Relaxed crystal structures

Hf2Pt2AlSb (I-42d), relaxed in r2SCAN:
{"group": "I-42d", "cell": {"a": 6.259, "c": 12.513}, "sites": [["Al", "4a", 0, 0, 0], ["Sb", "4b", 0, 0, 0.5], ["Hf", "8c", 0, 0, 0.2456], ["Pt", "8d", 0.2386, 0.25, 0.125]]}

Hf2PdPtAlSb (R3m), relaxed in r2SCAN:
{"group": "R3m", "cell": {"a": 4.399, "c": 21.847}, "sites": [["Al", "3a", 0, 0, 0], ["Pd", "3a", 0, 0, 0.1228], ["Hf", "3a", 0, 0, 0.2547], ["Sb", "3a", 0, 0, 0.5019], ["Pt", "3a", 0, 0, 0.6293], ["Hf", "3a", 0, 0, 0.7466]]}

Hf3PdPtAuAl2Sb (P3m1), relaxed in r2SCAN:
{"group": "P3m1", "cell": {"a": 4.407, "c": 10.899}, "sites": [["Al", "1a", 0, 0, 0.003], ["Pt", "1a", 0, 0, 0.2422], ["Hf", "1a", 0, 0, 0.4786], ["Al", "1c", "2/3", "1/3", 0.3198], ["Pd", "1c", "2/3", "1/3", 0.5704], ["Hf", "1c", "2/3", "1/3", 0.8313], ["Sb", "1b", "1/3", "2/3", 0.6575], ["Au", "1b", "1/3", "2/3", 0.9183], ["Hf", "1b", "1/3", "2/3", 0.1661]]}

Hf3PdPtAuAl2Sb (P3m1), relaxed in r2SCANh:
{"group": "P3m1", "cell": {"a": 4.408, "c": 10.891}, "sites": [["Al", "1a", 0, 0, 0.003], ["Pt", "1a", 0, 0, 0.2422], ["Hf", "1a", 0, 0, 0.4787], ["Al", "1c", "2/3", "1/3", 0.3197], ["Pd", "1c", "2/3", "1/3", 0.5713], ["Hf", "1c", "2/3", "1/3", 0.8311], ["Sb", "1b", "1/3", "2/3", 0.6573], ["Au", "1b", "1/3", "2/3", 0.9175], ["Hf", "1b", "1/3", "2/3", 0.166]]}

Ta2RuPtAlSb (R3m), relaxed in r2SCAN:
{"group": "R3m", "cell": {"a": 4.313, "c": 21.151}, "sites": [["Al", "3a", 0, 0, 0], ["Ru", "3a", 0, 0, 0.1223], ["Ta", "3a", 0, 0, 0.2488], ["Sb", "3a", 0, 0, 0.4953], ["Pt", "3a", 0, 0, 0.6238], ["Ta", "3a", 0, 0, 0.7463]]}

Ta3Ir2PtAl2Sb (I-4m2), relaxed in r2SCANh:
{"group": "I-4m2", "cell": {"a": 4.295, "c": 18.17}, "sites": [["Pt", "2a", 0, 0, 0], ["Al", "4f", 0, 0.5, 0.0836], ["Ta", "4f", 0, 0.5, 0.9184], ["Ir", "4e", 0, 0, 0.3348], ["Ta", "2c", 0, 0.5, 0.25], ["Sb", "2d", 0, 0.5, 0.75]]}

Ta3Ir2PtAl2Sb (I-4m2), relaxed in r2SCAN:
{"group": "I-4m2", "cell": {"a": 4.303, "c": 18.203}, "sites": [["Pt", "2a", 0, 0, 0], ["Al", "4f", 0, 0.5, 0.0836], ["Ta", "4f", 0, 0.5, 0.9185], ["Ir", "4e", 0, 0, 0.3351], ["Ta", "2c", 0, 0.5, 0.25], ["Sb", "2d", 0, 0.5, 0.75]]}

Ta2VIr2PtAl2Sb (I-4m2), relaxed in r2SCAN:
{"group": "I-4m2", "cell": {"a": 4.258, "c": 18.142}, "sites": [["Pt", "2a", 0, 0, 0], ["Al", "4f", 0, 0.5, 0.0856], ["Ta", "4f", 0, 0.5, 0.9177], ["Ir", "4e", 0, 0, 0.3336], ["V", "2c", 0, 0.5, 0.25], ["Sb", "2d", 0, 0.5, 0.75]]}

Ta3Rh2PtAl2Sb (I-4m2), relaxed in r2SCANh:
{"group": "I-4m2", "cell": {"a": 4.275, "c": 18.099}, "sites": [["Pt", "2a", 0, 0, 0], ["Al", "4f", 0, 0.5, 0.0843], ["Ta", "4f", 0, 0.5, 0.9177], ["Rh", "4e", 0, 0, 0.3342], ["Ta", "2c", 0, 0.5, 0.25], ["Sb", "2d", 0, 0.5, 0.75]]}

Ta3Ir2PtAl2Sb (P-4m2), relaxed in r2SCAN:
{"group": "P-4m2", "cell": {"a": 4.303, "c": 18.204}, "sites": [["Al", "1a", 0, 0, 0], ["Ta", "1b", 0.5, 0.5, 0], ["Pt", "2g", 0, 0.5, 0.0817], ["Al", "2f", 0.5, 0.5, 0.1656], ["Ta", "2e", 0, 0, 0.1637], ["Ir", "2g", 0, 0.5, 0.753], ["Sb", "2e", 0, 0, 0.3319], ["Ta", "2f", 0.5, 0.5, 0.3322], ["Ir", "2g", 0, 0.5, 0.4169], ["Al", "1c", 0.5, 0.5, 0.5], ["Ta", "1d", 0, 0, 0.5]]}

Nb3Ir2PtAl2Sb (I-4m2), relaxed in r2SCANh:
{"group": "I-4m2", "cell": {"a": 4.298, "c": 18.19}, "sites": [["Pt", "2a", 0, 0, 0], ["Al", "4f", 0, 0.5, 0.0835], ["Nb", "4f", 0, 0.5, 0.9182], ["Ir", "4e", 0, 0, 0.335], ["Nb", "2c", 0, 0.5, 0.25], ["Sb", "2d", 0, 0.5, 0.75]]}

Ta5NbIr4Pt2Al4Sb2 (C222), relaxed in r2SCAN:
{"group": "C222", "cell": {"a": 6.084, "b": 18.221, "c": 6.084}, "sites": [["Nb", "2a", 0, 0, 0], ["Ta", "2c", 0.5, 0, 0.5], ["Sb", "2b", 0, 0.5, 0], ["Sb", "2d", 0, 0, 0.5], ["Ir", "8l", 0.2507, 0.0854, 0.7493], ["Al", "4g", 0, 0.1667, 0], ["Al", "4h", 0, 0.3336, 0.5], ["Ta", "4g", 0, 0.3316, 0], ["Ta", "4h", 0, 0.1685, 0.5], ["Pt", "4k", 0.25, 0.25, 0.25]]}

Ta5NbIr4Pt2Al4Sb2 (C2), relaxed in r2SCAN:
{"group": "C2", "cell": {"a": 6.088, "b": 18.202, "c": 6.088, "beta": 90.05}, "sites": [["Ta", "2a", 0, 0, 0], ["Ta", "2b", 0, 0.5, 0.5], ["Sb", "2a", 0, 0.4999, 0], ["Sb", "2b", 0, 0.0002, 0.5], ["Ir", "4c", 0.2501, 0.0852, 0.7501], ["Ir", "4c", 0.2491, 0.9151, 0.2508], ["Al", "2a", 0, 0.1663, 0], ["Al", "2a", 0, 0.8335, 0], ["Al", "2b", 0, 0.3335, 0.5], ["Al", "2b", 0, 0.6664, 0.5], ["Nb", "2a", 0, 0.3318, 0], ["Ta", "2a", 0, 0.6685, 0], ["Ta", "2b", 0, 0.1685, 0.5], ["Ta", "2b", 0, 0.8316, 0.5], ["Pt", "4c", 0.2508, 0.2497, 0.2508]]}

Ta5NbIr4Pt2Al4Sb2 (Amm2), relaxed in r2SCAN:
{"group": "Amm2", "cell": {"a": 7.082, "b": 11.966, "c": 7.295}, "sites": [["Nb", "2a", 0, 0, 0.6201], ["Ta", "2b", 0.5, 0, 0.6388], ["Ta", "4d", 0, 0.2783, 0.6548], ["Ta", "4e", 0.5, 0.3072, 0.692], ["Pt", "2a", 0, 0, -0.0012], ["Pt", "2b", 0.5, 0, 0.0012], ["Sb", "4c", 0.2338, 0, 0.2887], ["Al", "8f", 0.2447, 0.1304, 0.8548], ["Ir", "8f", 0.29, 0.3233, 0.0065]]}

Ta5NbIr4Pt2Al4Sb2 (C2), relaxed in r2SCAN:
{"group": "C2", "cell": {"a": 18.222, "b": 6.094, "c": 6.094, "beta": 89.99}, "sites": [["Nb", "2a", 0, -0.0053, 0], ["Ta", "2b", 0, 0.5041, 0.5], ["Sb", "2a", 0, 0.4979, 0], ["Sb", "2b", 0, 0.0009, 0.5], ["Pt", "4c", 0.0862, 0.2505, 0.7489], ["Ir", "4c", 0.0836, 0.7488, 0.2506], ["Al", "4c", 0.1685, -0.0024, 0.002], ["Al", "4c", 0.3318, 0.0018, 0.5024], ["Ta", "4c", 0.3292, 0.0016, -0.0026], ["Ta", "4c", 0.1709, -0.0028, 0.4974], ["Ir", "4c", 0.2499, 0.2495, 0.2498]]}
